Relaxed surfaces of CaBiGaMn2O8 (P21/m)

Miller indices refer to the conventional cell with roughly a = 11.3 Å, b = 5.8 Å, c = 5.0 Å, beta = 110.1°. A slab's termination, or an adsorbate's site, needn't be the most stable one. Unless it was free, the lattice is the bulk crystal's, which may come from another functional.

A (100) slab (4 Bi, 4 Ca, 4 Ga, 8 Mn and 32 O atoms), relaxed in r2SCAN+rVV10:
52
Lattice="7.7136 0 0 0.995 7.6498 0 0 0 24.6144" pbc="T T F"
Bi 1.729 0.227 7.669
Bi 6.084 4.052 7.669
O 0.478 1.652 8.629
O 4.832 5.477 8.629
O 3.461 0.58 8.695
O 5.511 2.38 8.695
O 2.725 3.485 8.729
O 7.816 4.404 8.695
O 2.151 6.205 8.695
O 7.079 7.31 8.729
Mn 6.672 1.198 9.739
Ga 3.847 2.207 9.746
Mn 1.124 3.101 9.739
Mn 3.313 5.023 9.739
Ga 8.202 6.032 9.746
Mn 5.478 6.926 9.739
O 5.015 0.878 10.698
O 7.324 2.639 10.729
O 1.655 4.703 10.698
O 3.965 6.464 10.729
O 2.207 2.051 10.788
O 4.213 3.813 10.788
O 6.562 5.876 10.788
O 8.568 7.638 10.788
Ca 1.727 0.229 12.031
Ca 6.081 4.054 12.031
Ca 2.627 3.595 12.583
Ca 6.982 7.42 12.583
O 0.141 0.012 13.827
O 2.147 1.773 13.826
O 4.495 3.837 13.827
O 6.501 5.598 13.826
O 4.744 1.186 13.885
O 7.053 2.947 13.917
O 1.384 5.01 13.885
O 3.694 6.772 13.917
Mn 3.231 0.724 14.875
Ga 0.507 1.618 14.869
Mn 5.396 2.627 14.875
Mn 7.585 4.549 14.875
Ga 4.861 5.443 14.869
Mn 2.037 6.452 14.875
O 1.63 0.34 15.885
O 6.557 1.445 15.919
O 0.893 3.245 15.919
O 5.984 4.165 15.885
O 3.198 5.27 15.919
O 5.247 7.07 15.919
O 3.877 2.173 15.985
O 8.231 5.998 15.985
Bi 2.625 3.598 16.945
Bi 6.979 7.423 16.945
